Relaxed structures from a DFT study of the ligand transfer F* + SiHCl(CH3)2 → H* + SiFCl(CH3)2, which hands H to a top In atom (originally bonded to 3 O and 3 F) on fluorinated bixbyite In2O3(111), with 3.4 F per nm²

They can include metastable forms and reference structures, such as a clean host or a free molecule. Learned potentials proposed many of the starting structures, and made any amorphous part.

A slab (C2ClF12H7In48O66Si), relaxed in r2SCAN+rVV10 with the first 43 atoms held:
137
Lattice="14.3236 0 0 -7.1618 12.4046 0 0 0 27.5" pbc="T T F"
F 4.151 0.143 6.001
F 12.12 3.526 6
F 5.206 8.733 6
F -0.077 6.39 6.285
F 1.662 9.144 6.285
F -1.592 9.274 6.285
O 3.451 6.006 6.653
O -3.689 6.41 6.653
O 0.23 12.391 6.653
O 8.844 3.03 6.839
O 5.36 3.228 6.839
O 7.274 6.145 6.839
O 10.521 0.148 6.889
O 2.026 3.216 6.889
O 8.93 9.039 6.889
In -1.907 5.341 7.19
In 3.485 8.084 7.189
In -1.586 11.382 7.19
In 3.672 1.929 7.34
In 7.034 1.99 7.258
In 10.812 2.217 7.339
In 9.079 5.097 7.258
In 5.366 5.315 7.258
In 6.993 8.256 7.339
In -0.003 8.269 7.433
In 1.715 5.209 7.535
In -3.512 8.311 7.535
In 1.789 11.287 7.535
In 0.351 2.24 7.654
In -5.401 10.977 7.653
In 5.042 11.591 7.654
O 1.878 0.639 7.798
O 12.827 1.309 7.797
O 6.772 10.455 7.797
O -0.246 4.362 8.107
O 3.502 10.012 8.106
O -3.265 10.432 8.107
O 5.278 0.785 8.201
O 11.001 4.179 8.202
O 5.2 7.438 8.201
O -1.668 7.31 8.318
O 1.661 7.307 8.317
O -0.001 10.191 8.318
O 7.314 2.242 9.331
O 5.445 4.948 9.328
O 8.718 5.21 9.329
O 10.553 1.846 9.54
O 3.479 2.34 9.534
O 7.442 8.216 9.535
O 1.935 4.874 9.706
O -3.913 8.286 9.706
O 1.97 11.646 9.709
O 0.291 2.019 9.835
O -5.558 11.137 9.829
O 5.262 11.651 9.835
In 2.061 0.866 10.149
In 6.882 10.182 10.15
In 5.421 1.286 10.208
In 12.537 1.348 10.161
In 10.492 4.05 10.207
In 5.559 7.069 10.211
In 0.003 4.139 10.308
In -3.581 10.331 10.31
In 3.574 10.345 10.32
In 7.154 4.134 10.363
In 8.761 1.202 10.476
In 3.822 4.215 10.465
In 1.783 6.924 10.471
In 8.895 6.981 10.464
In -2.063 7.395 10.471
In 0.272 10.486 10.472
O -0.295 6.249 10.79
O 1.899 9.026 10.79
O -1.606 9.531 10.784
O -1.925 3.396 10.924
O 5.177 9.046 10.936
O -3.259 12.371 10.93
O 6.881 0.046 11.127
O 10.842 5.928 11.129
O 3.758 6.422 11.127
O 5.593 3.043 11.377
O 8.878 3.329 11.376
O 6.991 6.033 11.38
O 1.664 0.967 12.289
O 12.644 0.955 12.317
O 7.184 10.47 12.28
O 9.129 0.849 12.484
O 0.254 3.931 12.514
O 3.325 4.079 12.466
O 9.026 7.476 12.463
O -3.887 10.211 12.51
O 3.619 10.677 12.534
O 1.488 6.972 12.828
O -1.875 7.625 12.823
O 0.371 10.202 12.816
In -0.35 6.036 12.978
In 2.111 9.09 12.977
In -1.769 9.687 12.972
In -1.702 3.067 13.08
In 5.366 9.408 13.107
In -3.666 12.347 13.098
In -7.157 12.395 13.147
In 7.321 0.007 13.317
In 3.499 6.05 13.324
In 10.644 6.346 13.323
In 1.894 2.92 13.443
In 8.743 9.295 13.438
In 10.833 0.188 13.499
In 8.934 2.967 13.453
In 5.229 3.166 13.458
In 7.273 6.285 13.461
O 3.793 8.129 13.744
O -1.782 11.622 13.747
O -2.018 5.058 13.763
O 7.037 2.114 13.868
O 8.955 5.059 13.889
O 5.458 5.236 13.876
O 3.663 1.839 14.006
O 10.881 2.307 13.978
O 6.923 8.305 14.005
F 0.066 1.873 14.326
F -5.548 11.414 14.315
F 5.552 11.433 14.297
F 2.165 4.749 14.638
F -4.135 8.139 14.637
F 1.883 11.905 14.648
H 11.288 0.477 15.763
H -2.044 3.545 16.035
H 8.646 1.622 16.15
H 9.378 3.257 16.161
H -0.937 2.341 16.736
C 9.338 2.288 16.669
Si 11.042 1.55 16.784
C 12.404 2.806 16.829
H 8.933 2.462 17.668
H 12.371 3.33 17.787
Cl 11.138 0.451 18.541

A slab (C2ClF12H7In48O66Si), relaxed in r2SCAN+rVV10 with the first 43 atoms held:
137
Lattice="14.3236 0 0 -7.1618 12.4046 0 0 0 27.5" pbc="T T F"
F 4.151 0.143 6.001
F 12.12 3.526 6
F 5.206 8.733 6
F -0.077 6.39 6.285
F 1.662 9.144 6.285
F -1.592 9.274 6.285
O 3.451 6.006 6.653
O -3.689 6.41 6.653
O 0.23 12.391 6.653
O 8.844 3.03 6.839
O 5.36 3.228 6.839
O 7.274 6.145 6.839
O 10.521 0.148 6.889
O 2.026 3.216 6.889
O 8.93 9.039 6.889
In -1.907 5.341 7.19
In 3.485 8.084 7.189
In -1.586 11.382 7.19
In 3.672 1.929 7.34
In 7.034 1.99 7.258
In 10.812 2.217 7.339
In 9.079 5.097 7.258
In 5.366 5.315 7.258
In 6.993 8.256 7.339
In -0.003 8.269 7.433
In 1.715 5.209 7.535
In -3.512 8.311 7.535
In 1.789 11.287 7.535
In 0.351 2.24 7.654
In -5.401 10.977 7.653
In 5.042 11.591 7.654
O 1.878 0.639 7.798
O 12.827 1.309 7.797
O 6.772 10.455 7.797
O -0.246 4.362 8.107
O 3.502 10.012 8.106
O -3.265 10.432 8.107
O 5.278 0.785 8.201
O 11.001 4.179 8.202
O 5.2 7.438 8.201
O -1.668 7.31 8.318
O 1.661 7.307 8.317
O -0.001 10.191 8.318
O 7.309 2.248 9.329
O 5.442 4.947 9.331
O 8.721 5.212 9.329
O 10.552 1.85 9.535
O 3.478 2.34 9.541
O 7.446 8.217 9.534
O 1.935 4.873 9.711
O -3.912 8.289 9.707
O 1.968 11.649 9.704
O 0.293 2.019 9.836
O -5.563 11.14 9.835
O 5.259 11.645 9.826
In 12.534 1.349 10.149
In 6.878 10.182 10.149
In 2.057 0.87 10.164
In 5.416 1.288 10.209
In 10.502 4.052 10.212
In 5.564 7.064 10.207
In 0.007 4.132 10.321
In -3.583 10.331 10.31
In 3.573 10.337 10.308
In 7.161 4.138 10.362
In 8.756 1.208 10.463
In 3.82 4.213 10.479
In 1.778 6.924 10.471
In 8.898 6.983 10.466
In -2.062 7.396 10.47
In 0.27 10.492 10.469
O -0.3 6.24 10.788
O 1.892 9.028 10.779
O -1.606 9.532 10.787
O -1.918 3.395 10.94
O 5.179 9.037 10.931
O -3.266 12.372 10.931
O 6.871 0.048 11.125
O 10.841 5.935 11.128
O 3.761 6.422 11.125
O 5.599 3.049 11.376
O 8.887 3.331 11.379
O 6.995 6.034 11.38
O 12.624 0.935 12.272
O 1.656 0.979 12.32
O 7.165 10.475 12.289
O 9.117 0.847 12.463
O 0.277 3.929 12.542
O 3.328 4.082 12.49
O 9.028 7.481 12.467
O -3.888 10.212 12.514
O 3.619 10.661 12.505
O 1.483 6.988 12.806
O -1.871 7.626 12.826
O 0.375 10.213 12.818
In -0.348 6.031 12.971
In 2.109 9.093 12.966
In -1.764 9.688 12.973
In -1.701 3.046 13.109
In 5.362 9.405 13.098
In -3.662 12.341 13.097
In 7.142 12.398 13.147
In 7.329 0.01 13.32
In 3.517 6.071 13.31
In 10.65 6.345 13.323
In 10.834 0.18 13.434
In 8.741 9.3 13.446
In 1.91 2.924 13.487
In 8.965 2.958 13.46
In 5.26 3.174 13.455
In 7.289 6.288 13.459
O -2.017 5.051 13.748
O 3.79 8.141 13.753
O -1.774 11.618 13.753
O 7.063 2.117 13.884
O 8.967 5.055 13.877
O 5.475 5.245 13.882
O 3.712 1.829 13.974
O 10.888 2.251 14.007
O 6.92 8.308 14.007
F -0.101 1.86 14.292
F -5.566 11.41 14.318
F 5.489 11.487 14.313
F -4.135 8.141 14.64
F 1.953 11.906 14.634
F 2.223 4.894 14.657
H 1.745 2.589 15.619
H 4.291 4.264 16.18
H 4.654 2.536 16.455
C 4.113 3.405 16.832
Si 2.305 3.022 16.944
H 1.406 5.286 17.082
H 0.189 4.098 17.584
C 1.245 4.365 17.644
H 4.505 3.645 17.823
Cl 2.071 1.308 18.074
H 1.492 4.541 18.693

A slab (C2ClF12H7In48O66Si), relaxed in r2SCAN+rVV10 with the first 43 atoms held:
137
Lattice="14.3236 0 0 -7.1618 12.4046 0 0 0 27.5" pbc="T T F"
F 4.151 0.143 6.001
F 12.12 3.526 6
F 5.206 8.733 6
F -0.077 6.39 6.285
F 1.662 9.144 6.285
F -1.592 9.274 6.285
O 3.451 6.006 6.653
O -3.689 6.41 6.653
O 0.23 12.391 6.653
O 8.844 3.03 6.839
O 5.36 3.228 6.839
O 7.274 6.145 6.839
O 10.521 0.148 6.889
O 2.026 3.216 6.889
O 8.93 9.039 6.889
In -1.907 5.341 7.19
In 3.485 8.084 7.189
In -1.586 11.382 7.19
In 3.672 1.929 7.34
In 7.034 1.99 7.258
In 10.812 2.217 7.339
In 9.079 5.097 7.258
In 5.366 5.315 7.258
In 6.993 8.256 7.339
In -0.003 8.269 7.433
In 1.715 5.209 7.535
In -3.512 8.311 7.535
In 1.789 11.287 7.535
In 0.351 2.24 7.654
In -5.401 10.977 7.653
In 5.042 11.591 7.654
O 1.878 0.639 7.798
O 12.827 1.309 7.797
O 6.772 10.455 7.797
O -0.246 4.362 8.107
O 3.502 10.012 8.106
O -3.265 10.432 8.107
O 5.278 0.785 8.201
O 11.001 4.179 8.202
O 5.2 7.438 8.201
O -1.668 7.31 8.318
O 1.661 7.307 8.317
O -0.001 10.191 8.318
O 7.311 2.245 9.33
O 5.448 4.946 9.329
O 8.718 5.21 9.329
O 10.553 1.845 9.536
O 3.478 2.339 9.537
O 7.445 8.219 9.536
O 1.936 4.874 9.705
O -3.912 8.289 9.707
O 1.97 11.645 9.707
O 0.292 2.021 9.833
O -5.561 11.138 9.834
O 5.26 11.648 9.833
In 2.057 0.867 10.157
In 5.418 1.285 10.21
In 12.538 1.349 10.153
In 10.494 4.052 10.208
In 5.563 7.065 10.209
In 6.88 10.185 10.156
In 0.001 4.141 10.308
In -3.581 10.332 10.312
In 3.574 10.337 10.312
In 7.158 4.134 10.368
In 8.757 1.204 10.465
In 3.824 4.215 10.464
In 1.784 6.922 10.47
In 8.897 6.982 10.464
In -2.062 7.397 10.471
In 0.273 10.489 10.471
O -0.294 6.252 10.787
O 1.893 9.025 10.79
O -1.603 9.533 10.787
O -1.926 3.395 10.926
O 5.181 9.04 10.932
O -3.266 12.374 10.936
O 6.877 0.045 11.127
O 10.843 5.933 11.127
O 3.76 6.423 11.127
O 5.596 3.041 11.381
O 8.885 3.327 11.379
O 6.993 6.032 11.38
O 1.653 0.969 12.306
O 12.649 0.954 12.298
O 7.163 10.481 12.301
O 9.122 0.846 12.467
O 0.259 3.937 12.505
O 3.331 4.08 12.466
O 9.026 7.476 12.464
O -3.884 10.207 12.508
O 3.625 10.662 12.515
O 1.49 6.971 12.827
O -1.87 7.627 12.825
O 0.378 10.21 12.829
In -0.35 6.033 12.973
In 2.111 9.086 12.975
In -1.765 9.69 12.974
In -1.707 3.063 13.086
In 5.362 9.398 13.1
In -3.667 12.346 13.104
In 7.156 12.402 13.177
In 7.331 0.009 13.324
In 3.501 6.048 13.323
In 10.647 6.345 13.323
In 10.838 0.183 13.443
In 1.896 2.926 13.436
In 8.745 9.294 13.441
In 8.955 2.959 13.46
In 5.238 3.162 13.462
In 7.278 6.28 13.461
O 3.792 8.127 13.748
O -1.777 11.626 13.746
O -2.019 5.054 13.75
O 7.052 2.114 13.875
O 8.961 5.053 13.875
O 5.462 5.234 13.874
O 3.663 1.842 14.007
O 10.89 2.264 13.999
O 6.921 8.303 14.001
F 0.013 1.918 14.307
F -5.529 11.405 14.303
F 5.492 11.503 14.326
F 2.161 4.746 14.64
F -4.132 8.138 14.635
F 1.961 11.918 14.643
H 11.97 1.636 16.112
H 0.351 0.099 16.236
H 0.318 3.219 16.546
H 11.762 0.07 16.924
C 12.206 1.063 17.014
Si -0.285 0.94 17.281
C 0.547 2.596 17.413
H 1.631 2.49 17.482
H 11.73 1.567 17.859
H 0.205 3.122 18.307
Cl 7.2 12.324 19.056

A slab (F11HIn48O66), relaxed in r2SCAN+rVV10 with the first 43 atoms held:
126
Lattice="14.3236 0 0 -7.1618 12.4046 0 0 0 27.5" pbc="T T F"
F 4.151 0.143 6.001
F 12.12 3.526 6
F 5.206 8.733 6
F -0.077 6.39 6.285
F 1.662 9.144 6.285
F -1.592 9.274 6.285
O 3.451 6.006 6.653
O -3.689 6.41 6.653
O 0.23 12.391 6.653
O 8.844 3.03 6.839
O 5.36 3.228 6.839
O 7.274 6.145 6.839
O 10.521 0.148 6.889
O 2.026 3.216 6.889
O 8.93 9.039 6.889
In -1.907 5.341 7.19
In 3.485 8.084 7.189
In -1.586 11.382 7.19
In 3.672 1.929 7.34
In 7.034 1.99 7.258
In 10.812 2.217 7.339
In 9.079 5.097 7.258
In 5.366 5.315 7.258
In 6.993 8.256 7.339
In -0.003 8.269 7.433
In 1.715 5.209 7.535
In -3.512 8.311 7.535
In 1.789 11.287 7.535
In 0.351 2.24 7.654
In -5.401 10.977 7.653
In 5.042 11.591 7.654
O 1.878 0.639 7.798
O 12.827 1.309 7.797
O 6.772 10.455 7.797
O -0.246 4.362 8.107
O 3.502 10.012 8.106
O -3.265 10.432 8.107
O 5.278 0.785 8.201
O 11.001 4.179 8.202
O 5.2 7.438 8.201
O -1.668 7.31 8.318
O 1.661 7.307 8.317
O -0.001 10.191 8.318
O 7.321 2.251 9.327
O 5.452 4.945 9.331
O 8.726 5.218 9.331
O 10.568 1.844 9.541
O 3.481 2.34 9.54
O 7.444 8.215 9.53
O 1.932 4.872 9.707
O -3.912 8.294 9.712
O 1.963 11.646 9.702
O 0.298 2.018 9.839
O -5.558 11.139 9.835
O 5.25 11.649 9.83
In 6.868 10.18 10.141
In 2.057 0.866 10.158
In 5.44 1.302 10.197
In 12.55 1.338 10.179
In 10.508 4.055 10.213
In 5.562 7.06 10.207
In 0 4.136 10.313
In -3.593 10.331 10.317
In 3.562 10.332 10.304
In 7.17 4.142 10.368
In 8.77 1.208 10.462
In 3.823 4.217 10.466
In 1.78 6.919 10.47
In 8.895 6.991 10.474
In -2.063 7.402 10.473
In 0.265 10.495 10.472
O -0.303 6.249 10.788
O 1.875 9.022 10.781
O -1.621 9.546 10.803
O -1.921 3.384 10.945
O 5.156 9.027 10.91
O -3.238 12.374 10.899
O 6.886 0.057 11.133
O 10.839 5.942 11.133
O 3.758 6.415 11.125
O 5.608 3.047 11.381
O 8.895 3.331 11.377
O 7.003 6.039 11.383
O 1.698 0.934 12.33
O 12.721 0.934 12.333
O 7.13 10.457 12.253
O 9.152 0.85 12.459
O 0.27 3.933 12.511
O 3.339 4.074 12.468
O 9.032 7.526 12.469
O 3.609 10.657 12.495
O -3.908 10.289 12.575
O 1.485 6.966 12.822
O -1.875 7.641 12.833
O 0.377 10.21 12.825
In 3.603 0.012 13.034
In -0.355 6.032 12.973
In 2.105 9.081 12.966
In -1.764 9.702 12.987
In -1.674 3.048 13.112
In 5.347 9.394 13.078
In -7.122 12.343 13.246
In 7.37 0.017 13.324
In 3.5 6.046 13.322
In 10.646 6.366 13.327
In 10.865 0.176 13.437
In 1.908 2.922 13.449
In 8.987 2.967 13.457
In 5.27 3.183 13.464
In 7.282 6.295 13.464
In 8.709 9.326 13.475
O -2.021 5.055 13.74
O 3.783 8.124 13.742
O -1.737 11.643 13.754
O 7.082 2.126 13.871
O 8.969 5.068 13.865
O 5.469 5.246 13.877
O 3.702 1.858 14.017
O 10.912 2.254 13.999
O 6.897 8.301 14.008
F 0.09 1.916 14.347
F 5.432 11.464 14.337
H -5.918 11.252 14.355
F 2.186 4.749 14.644
F 1.967 11.92 14.637
F -4.14 8.146 14.651
